Relaxed structures: AuAs2F12

In AuAs2F12, one F atom in 24 (site 5 of 6) was replaced by O, Cl or Se. All runs used one cell of 30 atoms, in which the atoms and the lattice relaxed.

AuAs2F12 (P-1), relaxed in r2SCAN+D3(BJ):
{"group": "P-1", "cell": {"a": 5.185, "b": 5.201, "c": 8.37, "alpha": 75.29, "beta": 87.03, "gamma": 68.07}, "sites": [["As", "2i", 0.2431, 0.5216, 0.7322], ["Au", "1a", 0, 0, 0], ["F", "2i", 0.104, 0.2895, 0.2572], ["F", "2i", 0.1878, 0.2948, 0.6364], ["F", "2i", 0.2206, 0.2771, 0.9349], ["F", "2i", 0.2813, 0.7585, 0.5626], ["F", "2i", 0.3017, 0.7241, 0.8695], ["F", "2i", 0.4048, 0.6724, 0.2388]]}

AuAs2F12 (P-1), relaxed in rVV10:
{"group": "P-1", "cell": {"a": 5.143, "b": 5.287, "c": 8.597, "alpha": 74.94, "beta": 86.31, "gamma": 67.14}, "sites": [["As", "2i", 0.2438, 0.5256, 0.7286], ["Au", "1a", 0, 0, 0], ["F", "2i", 0.1161, 0.2807, 0.257], ["F", "2i", 0.1872, 0.298, 0.634], ["F", "2i", 0.2258, 0.2754, 0.9337], ["F", "2i", 0.2808, 0.7674, 0.5595], ["F", "2i", 0.3083, 0.7265, 0.8667], ["F", "2i", 0.3896, 0.674, 0.2452]]}

O substituting for F (site 5 of 6) in AuAs2F12 (P-1), 1 in 24, relaxed in r2SCAN+D3(BJ):
30
Lattice="-3.2291 4.8563 0.0407 -7.0321 -4.5848 0.0372 -1.4016 -2.7949 8.1402" pbc="T T T"
F -6.728 -1.121 0.53
F -4.76 3.644 0.535
F -7.971 -3.154 1.081
F -6.182 1.761 1.193
F -3.491 -0.897 1.93
F -8.652 -1.004 1.985
F -5.764 -2.794 2.067
As -7.181 -1.85 2.186
F -4.01 1.934 2.234
As -2.157 -1.923 2.259
F -6.388 -0.554 2.932
F -1.282 -0.651 2.955
F -7.728 -2.637 3.57
F -2.819 -2.599 3.642
F -8.798 0.118 4.608
F -3.946 0.125 4.609
F -10.368 -1.83 5.156
F -5.227 -1.913 5.363
As -9.497 -0.616 5.947
F -7.627 -4.447 5.992
As -4.456 -0.559 6.073
F -5.959 0.289 6.118
F -8.182 -1.67 6.258
F -2.99 -1.47 6.267
F -5.482 -4.359 7.082
O -3.687 0.612 7.194
F -6.954 -6.247 7.606
F -4.976 -1.434 7.758
Au -4.652 1.995 8.11
Au -6.526 -2.674 8.172

O substituting for F (site 5 of 6) in AuAs2F12 (P-1), 1 in 24, relaxed in rVV10:
30
Lattice="-3.1671 4.8781 0.0627 -7.0792 -4.7261 0.0074 -1.4251 -2.8052 8.2851" pbc="T T T"
F -6.743 -1.205 0.529
F -4.755 3.666 0.542
F -8.023 -3.285 1.087
F -6.172 1.717 1.253
F -8.7 -1.09 2.038
F -3.568 -0.925 2.008
F -5.75 -2.93 2.105
As -7.194 -1.958 2.239
As -2.185 -1.964 2.328
F -3.928 1.92 2.29
F -6.384 -0.635 3.006
F -1.301 -0.648 3.029
F -7.758 -2.775 3.647
F -2.836 -2.675 3.744
F -8.788 0.064 4.651
F -3.919 0.142 4.659
F -10.356 -1.964 5.225
F -5.242 -1.952 5.425
As -9.476 -0.706 6.023
F -7.716 -4.562 6.076
As -4.448 -0.569 6.148
F -5.981 0.306 6.204
F -8.112 -1.773 6.323
F -2.948 -1.512 6.337
F -5.501 -4.449 7.171
O -3.649 0.589 7.325
F -10.141 -1.526 7.8
F -4.975 -1.481 7.901
Au -6.541 -2.745 8.318
Au -4.617 2.003 8.274

Cl substituting for F (site 5 of 6) in AuAs2F12 (P-1), 1 in 24, relaxed in r2SCAN+D3(BJ):
30
Lattice="-3.2169 5.1725 0.1067 -7.0501 -4.947 -0.1372 -1.3301 -2.8203 8.3118" pbc="T T T"
Au -6.96 -4.823 -0.101
Au -5.19 0.105 0.139
F -4.605 4.053 0.48
F -6.632 -1.382 0.695
F -7.962 -3.419 1.012
F -6.247 2.316 1.188
F -8.665 -1.265 1.967
F -3.271 -0.654 1.988
F -4.038 2.151 2.102
F -5.82 -3.11 2.211
As -7.207 -2.117 2.243
As -2.098 -1.897 2.174
F -1.023 -0.769 2.866
F -6.478 -0.866 3.121
F -7.887 -2.965 3.535
F -2.727 -2.548 3.593
F -3.952 -0.106 4.638
F -8.846 0.181 4.587
F -5.341 -2.159 5.337
F -10.501 -1.595 5.389
As -6.199 -5.621 5.927
As -4.571 -0.84 6.03
F -5.89 0.229 6.08
F -7.512 -4.542 6.152
F -8.23 -1.674 6.219
F -3.063 -1.617 6.326
F -5.271 -4.626 6.982
Cl -3.286 0.953 7.295
F -5.007 -1.344 7.697
F -6.847 -6.387 7.81

Cl substituting for F (site 5 of 6) in AuAs2F12 (P-1), 1 in 24, relaxed in rVV10:
30
Lattice="-3.0681 5.0237 0.15 -7.2683 -5.1418 -0.2592 -1.3681 -2.7324 8.3601" pbc="T T T"
Au -7.219 -5.008 -0.196
Au -5.216 -0.086 0.038
F -1.537 -1.09 0.407
F -6.848 -1.437 0.58
F -8.153 -3.551 1.024
F -6.073 1.946 1.129
F -8.839 -1.358 2.028
F -3.553 -0.898 1.961
F -5.875 -3.194 2.093
As -7.318 -2.217 2.217
As -2.186 -2 2.168
F -3.828 2.026 2.153
F -1.282 -0.753 2.979
F -6.535 -0.914 3.052
F -7.911 -3.086 3.587
F -5.888 2.227 3.709
F -5.717 -5.01 4.467
F -4.002 -0.07 4.574
F -5.322 -2.24 5.248
F -10.424 -1.902 5.285
As -6.366 -5.711 5.894
As -4.544 -0.901 5.994
F -7.76 -4.661 6.051
F -2.965 -1.677 6.192
F -5.942 0.125 6.165
F -8.148 -1.868 6.292
F -5.499 -4.632 7.03
Cl -3.264 0.839 7.336
F -7.042 -6.496 7.745
F -4.909 -1.558 7.699

Se substituting for F (site 5 of 6) in AuAs2F12 (P-1), 1 in 24, relaxed in r2SCAN+D3(BJ):
30
Lattice="-3.3146 5.176 0.1504 -7.0381 -4.7795 -0.3667 -1.1433 -2.6023 8.1496" pbc="T T T"
Au -5.124 0.191 0.011
F -6.663 -1.167 0.475
F -4.744 3.981 0.451
F -8.016 -3.178 0.857
F -6.296 2.149 1.119
F -8.677 -1.037 1.814
F -3.395 -0.806 1.771
F -5.859 -2.95 1.971
As -7.257 -1.971 2.044
F -4.116 2.169 2.131
As -5.462 3.219 2.214
F -1.187 -0.747 2.78
F -6.471 -0.738 2.908
F -7.91 -2.792 3.367
F -2.814 -2.6 3.465
F -5.281 -4.571 4.302
F -3.949 0.109 4.316
F -10.323 -1.154 5.072
F -5.235 -1.837 5.316
As -5.948 -5.23 5.69
F -7.251 -4.116 5.849
As -4.402 -0.461 5.854
F -5.833 0.489 5.938
F -2.901 -1.377 6.041
F -8.109 -1.307 6.057
Se -10.098 -3.657 6.731
F -5.066 -4.27 6.828
F -6.704 -5.995 7.435
F -4.787 -1.068 7.64
Au -8.146 -7.297 7.775

Se substituting for F (site 5 of 6) in AuAs2F12 (P-1), 1 in 24, relaxed in rVV10:
30
Lattice="-3.227 5.1418 0.1869 -7.0873 -4.9018 -0.3391 -1.2329 -2.6095 8.3273" pbc="T T T"
Au -7.074 -4.821 -0.329
Au -5.102 0.124 0.027
F -6.699 -1.211 0.506
F -4.729 3.95 0.502
F -8.074 -3.275 0.969
F -6.27 2.041 1.216
F -8.721 -1.077 1.945
F -3.489 -0.849 1.885
F -5.828 -3.025 2.052
As -7.261 -2.032 2.159
F -4.014 2.095 2.214
As -5.413 3.133 2.347
F -1.219 -0.755 2.889
F -6.44 -0.754 3.001
F -7.896 -2.86 3.536
F -2.835 -2.699 3.592
F -3.957 0.125 4.391
F -8.621 0.436 4.575
F -10.341 -1.406 5.237
F -5.25 -1.911 5.387
As -6.067 -5.371 5.816
F -7.437 -4.269 5.955
As -4.425 -0.493 5.95
F -2.864 -1.424 6.144
F -5.906 0.458 6.057
F -8.088 -1.486 6.267
F -5.192 -4.345 6.97
Se -10.149 -3.871 6.969
F -6.818 -6.127 7.65
F -4.816 -1.16 7.816
